Relaxed structures: Fd-3m C(100) on Pbca HfO2(010)

4 cells of C(100) on 1 of HfO2(010), with [01-1] along [100]; the film is strained by +3.6% and +0.1% in the plane and −0.4% along its normal. The learned potential PET-MAD placed the film on the substrate, for up to three pairs of terminations. DFT then relaxed up to 6 Å on each side of the interface, with the rest of the substrate held and the rest of the film rigid, and the same atoms of each slab alone.

The interface (C64H8Hf16O32), relaxed in r2SCAN+rVV10:
120
Lattice="5.037 0 0 0 5.2138 0 0 0 48" pbc="T T F"
O 2.057 3.417 6.75
O 4.573 4.408 6.753
Hf 3.691 2.945 7.758
Hf 1.172 4.876 7.757
O 2.486 1.197 8.565
O 5.004 1.41 8.566
O 0.038 3.901 9.179
O 2.557 3.921 9.178
Hf 3.79 0.232 10.013
Hf 1.271 2.375 10.014
O 0.634 0.657 10.956
O 3.152 1.951 10.958
O 0.655 3.249 11.772
O 3.173 4.573 11.772
Hf 3.807 2.79 12.713
Hf 1.288 5.031 12.713
O 5.025 1.242 13.627
O 2.506 1.365 13.627
O 2.531 3.849 14.096
O 0.012 3.972 14.096
Hf 3.749 0.183 15.01
Hf 1.23 2.424 15.01
O 1.856 0.645 15.944
O 4.375 1.962 15.944
O 1.856 3.252 16.763
O 4.375 4.569 16.763
Hf 3.749 2.79 17.697
Hf 1.23 5.031 17.697
O 2.531 1.242 18.611
O 0.012 1.365 18.611
O 5.025 3.849 19.079
O 2.506 3.972 19.079
Hf 3.807 0.183 19.993
Hf 1.288 2.424 19.993
O 0.655 0.65 20.938
O 3.174 1.957 20.938
O 0.666 3.255 21.743
O 3.185 4.566 21.743
Hf 3.821 2.781 22.683
Hf 1.303 5.04 22.683
O 2.505 1.343 23.613
O 5.024 1.264 23.613
O 2.571 3.829 24.057
O 0.052 3.992 24.057
Hf 3.772 0.171 24.947
Hf 1.253 2.436 24.947
O 1.754 0.37 25.833
O 4.272 2.238 25.834
C 1.644 3.095 27.012
C 4.162 4.725 27.011
C 4.175 2.999 27.077
C 1.656 4.822 27.076
C 0.401 2.728 27.886
C 2.898 2.707 27.856
C 0.38 5.112 27.855
C 2.919 5.092 27.884
C 0.383 1.308 28.671
C 2.902 1.297 28.671
C 0.391 3.918 28.861
C 2.91 3.903 28.86
C 1.643 1.297 29.593
C 4.162 1.311 29.593
C 1.65 3.906 29.709
C 4.168 3.914 29.709
C 1.65 0.005 30.539
C 4.167 0.011 30.539
C 1.649 2.596 30.54
C 4.169 2.602 30.539
C 0.39 0.001 31.426
C 2.909 0.001 31.426
C 0.39 2.607 31.426
C 2.909 2.607 31.426
C 0.391 1.304 32.312
C 2.909 1.304 32.312
C 0.391 3.911 32.312
C 2.909 3.911 32.312
C 1.65 1.304 33.198
C 4.168 1.304 33.198
C 1.65 3.911 33.198
C 4.168 3.911 33.198
C 1.65 0.001 34.085
C 4.169 0.001 34.085
C 1.65 2.608 34.085
C 4.169 2.608 34.085
C 0.39 0.001 34.971
C 2.909 0.001 34.971
C 0.39 2.607 34.971
C 2.909 2.607 34.971
C 0.391 1.304 35.858
C 2.909 1.304 35.858
C 0.391 3.911 35.858
C 2.909 3.911 35.858
C 1.65 1.304 36.739
C 4.169 1.304 36.739
C 1.65 3.911 36.739
C 4.169 3.911 36.739
C 1.651 0.001 37.624
C 4.169 0.001 37.624
C 1.651 2.607 37.624
C 4.169 2.607 37.624
C 0.392 2.604 38.503
C 2.91 2.604 38.503
C 0.392 5.211 38.503
C 2.91 5.211 38.503
C 0.393 1.298 39.399
C 2.911 1.298 39.399
C 0.393 3.905 39.399
C 2.911 3.905 39.399
C 1.652 1.451 40.235
C 4.17 1.451 40.235
C 1.652 4.058 40.235
C 4.17 4.058 40.235
H 1.647 2.451 40.523
H 4.165 2.451 40.523
H 1.647 5.058 40.523
H 4.165 5.058 40.523
H 1.657 0.999 41.226
H 4.175 0.999 41.226
H 1.657 3.606 41.226
H 4.175 3.606 41.226

The strained slab of Fd-3m C(100) alone (C64H8), relaxed in r2SCAN+rVV10:
72
Lattice="5.037 0 0 0 5.2138 0 0 0 28" pbc="T T F"
C 1.678 3.227 6.948
C 4.195 3.227 6.949
C 1.678 4.606 6.946
C 4.195 4.606 6.948
C 0.419 2.727 7.617
C 2.936 2.724 7.617
C 0.419 5.105 7.615
C 2.936 5.106 7.617
C 0.411 1.309 8.408
C 2.932 1.308 8.411
C 0.416 3.917 8.691
C 2.935 3.915 8.689
C 1.67 1.309 9.353
C 4.192 1.309 9.356
C 1.676 3.916 9.52
C 4.194 3.916 9.519
C 1.675 0.017 10.329
C 4.194 0.016 10.33
C 1.675 2.601 10.329
C 4.194 2.602 10.329
C 0.416 0.006 11.215
C 2.935 0.006 11.215
C 0.416 2.613 11.215
C 2.935 2.613 11.215
C 0.416 1.31 12.102
C 2.935 1.31 12.102
C 0.416 3.917 12.102
C 2.935 3.917 12.102
C 1.675 1.31 12.988
C 4.194 1.31 12.988
C 1.675 3.917 12.988
C 4.194 3.917 12.988
C 1.676 0.006 13.874
C 4.194 0.006 13.874
C 1.676 2.613 13.874
C 4.194 2.613 13.874
C 0.416 0.006 14.76
C 2.935 0.006 14.76
C 0.416 2.613 14.76
C 2.935 2.613 14.76
C 0.416 1.31 15.647
C 2.935 1.31 15.647
C 0.416 3.917 15.647
C 2.935 3.917 15.647
C 1.676 1.309 16.529
C 4.194 1.309 16.529
C 1.676 3.916 16.529
C 4.194 3.916 16.529
C 1.677 0.006 17.413
C 4.195 0.006 17.413
C 1.677 2.613 17.413
C 4.195 2.613 17.413
C 0.418 0.003 18.293
C 2.936 0.003 18.293
C 0.418 2.61 18.293
C 2.936 2.61 18.293
C 0.418 1.303 19.189
C 2.937 1.303 19.189
C 0.418 3.91 19.189
C 2.937 3.91 19.189
C 1.677 1.456 20.025
C 4.196 1.456 20.025
C 1.677 4.063 20.025
C 4.196 4.063 20.025
H 1.672 2.457 20.312
H 4.191 2.457 20.312
H 1.672 5.063 20.312
H 4.191 5.063 20.312
H 1.682 1.004 21.015
H 4.201 1.004 21.015
H 1.682 3.611 21.015
H 4.201 3.611 21.015
